Relaxed structures from a DFT study of an adlayer of atomic I on Si-terminated TaSi2(10-12)

They can include metastable forms and reference structures, such as a clean host or a free molecule. Learned potentials proposed many of the starting structures, and made any amorphous part.

A slab (I12Si60Ta27), relaxed in rev-vdW-DF2 with the first 45 atoms held:
99
Lattice="14.3049 0 0 -4.6427 10.6756 0 0 0 22.5" pbc="T T F"
Si 10.787 1.638 6
Si 6.519 2.264 6.038
Si -0.298 5.197 6
Si 9.74 5.822 6.038
Si 2.923 8.755 6
Si -1.344 9.381 6.038
Si 13.721 0.529 6.488
Si 2.636 4.087 6.488
Si 5.857 7.646 6.488
Ta 8.317 0.564 6.88
Si 4.068 1.101 6.86
Ta 11.538 4.123 6.88
Si 7.289 4.66 6.86
Ta 0.454 7.681 6.88
Si 10.509 8.218 6.86
Ta 0.257 3.004 7.31
Ta 3.478 6.563 7.31
Ta 6.698 10.121 7.31
Ta 1.67 0.107 7.74
Ta 4.891 3.665 7.74
Ta 8.112 7.224 7.74
Si 9.069 3.049 7.759
Si -2.015 6.607 7.759
Si 1.205 10.166 7.759
Si 12.182 1.921 8.132
Si 1.098 5.48 8.132
Si 4.319 9.038 8.132
Si 6.761 2.045 8.581
Si 2.493 2.671 8.62
Si 9.981 5.604 8.581
Si 5.714 6.229 8.62
Si -1.103 9.162 8.581
Si 8.935 9.788 8.62
Si 9.695 0.936 9.069
Si -1.389 4.494 9.069
Si 1.831 8.053 9.069
Si 0.042 1.508 9.442
Si 3.263 5.067 9.442
Si 6.483 8.625 9.442
Ta 4.291 0.971 9.461
Ta 7.512 4.53 9.461
Ta 10.733 8.088 9.461
Ta 10.536 3.411 9.891
Ta -0.548 6.97 9.891
Ta 2.672 10.528 9.891
Ta 11.953 0.532 10.331
Si 5.079 3.489 10.327
Ta 0.86 4.091 10.289
Si 8.259 7.001 10.335
Ta 4.086 7.636 10.274
Si -2.822 10.566 10.28
Si 8.174 2.333 10.672
Si 11.409 5.854 10.681
Si 0.32 9.421 10.688
Si 2.656 2.443 11.146
Si 12.776 3.142 11.151
Si 5.949 6.029 11.244
Si 1.704 6.641 11.16
Si 9.06 9.547 11.239
Si 4.931 10.209 11.224
Si 5.728 1.346 11.66
Si -2.135 8.494 11.69
Si 8.927 4.918 11.759
Ta 0.303 1.459 11.928
Ta 6.669 8.481 12.03
Si 10.245 1.952 12.126
Ta 3.497 4.986 12.087
Si -0.64 5.47 12.183
Si 2.496 9.026 12.171
Ta 3.329 0.254 12.314
Ta 9.85 7.35 12.329
Ta 6.583 3.802 12.424
Ta 7.908 0.914 12.807
Si 12.31 1.049 12.923
Si 1.151 3.902 12.905
Ta 11.218 4.464 12.875
Si 4.26 7.452 12.863
Ta 0.091 8.012 12.921
Si 4.139 2.667 13.014
Si -3.628 9.942 13.001
Si 7.548 6.322 13.294
Si 0.92 10.358 13.49
Si -2.149 6.784 13.55
Si -0.967 3.027 13.844
Si 8.972 3.198 13.791
Si 1.81 6.246 13.759
Si 4.486 9.572 13.891
I 5.01 4.729 14.639
I 7.115 9.868 14.608
I 2.896 1.443 15.004
I 10.355 8.635 15.116
I 6.586 0.93 15.414
I 11.752 5.319 15.67
I -0.136 8.417 15.758
I 7.83 6.182 15.894
I -0.636 2.111 16.213
I 9.548 2.504 16.241
I 1.802 5.271 16.164
I 4.112 8.565 16.247
